Relaxed surfaces of La2Pd12Si7 (P-3)

Miller indices refer to the conventional cell with roughly a = 10.1 Å, c = 3.9 Å. A slab's termination, or an adsorbate's site, needn't be the most stable one. Unless it was free, the lattice is the bulk crystal's, which may come from another functional.

A (0001) slab (6 La, 36 Pd and 21 Si atoms), relaxed in r2SCAN:
63
Lattice="9.9918 0 0 -4.9959 8.6532 0 0 0 25.464" pbc="T T F"
Si 6.605 0.88 7.819
Si 2.456 2.493 7.819
Si 5.927 5.28 7.819
La 0 5.769 7.766
Pd 4.107 0.636 7.905
Pd 7.387 3.238 7.905
Pd 3.494 4.778 7.905
Pd 0.128 1.956 8.087
Pd -3.366 7.564 8.087
Pd 3.238 7.787 8.087
Si 0 0 9.547
La 4.996 2.884 9.699
Si -0.954 3.474 9.708
Pd 1.498 3.844 9.675
Pd -2.416 5.433 9.675
Si 2.465 6.09 9.708
Si -1.51 7.743 9.708
Pd 0.917 8.028 9.675
Pd 2.102 1.071 9.896
Pd 8.013 1.285 9.896
Pd 4.873 6.297 9.896
Pd 4.117 0.493 11.746
Pd 0.141 2.208 11.728
Pd 7.507 3.319 11.746
Pd 3.365 4.841 11.746
La 0 5.769 11.732
Pd -3.155 7.427 11.728
Pd 3.014 7.671 11.728
Si 6.506 0.957 11.777
Si 2.572 2.541 11.777
Si 5.91 5.155 11.777
Si 0 0 12.732
Pd 1.982 0.982 13.736
Pd 8.15 1.226 13.736
La 4.996 2.884 13.732
Si -0.914 3.498 13.687
Pd 1.631 3.812 13.717
Pd -2.511 5.334 13.717
Si 2.424 6.113 13.687
Pd 4.855 6.446 13.736
Si -1.51 7.696 13.687
Pd 0.879 8.16 13.717
Pd 0.123 2.356 15.568
Pd -3.017 7.369 15.568
Pd 2.894 7.582 15.568
Pd 4.079 0.625 15.789
Si 6.506 0.911 15.756
Si 2.531 2.563 15.756
Pd 7.412 3.22 15.789
Pd 3.498 4.809 15.789
Si 5.95 5.179 15.756
La 0 5.769 15.765
Si 0 0 15.917
Pd 1.758 0.867 17.377
Pd 8.362 1.089 17.377
Pd 4.867 6.697 17.377
Si -0.931 3.373 17.645
Pd 1.502 3.875 17.559
Pd -2.391 5.415 17.559
Si 2.54 6.16 17.645
Si -1.609 7.773 17.645
Pd 0.889 8.017 17.559
La 4.996 2.884 17.698
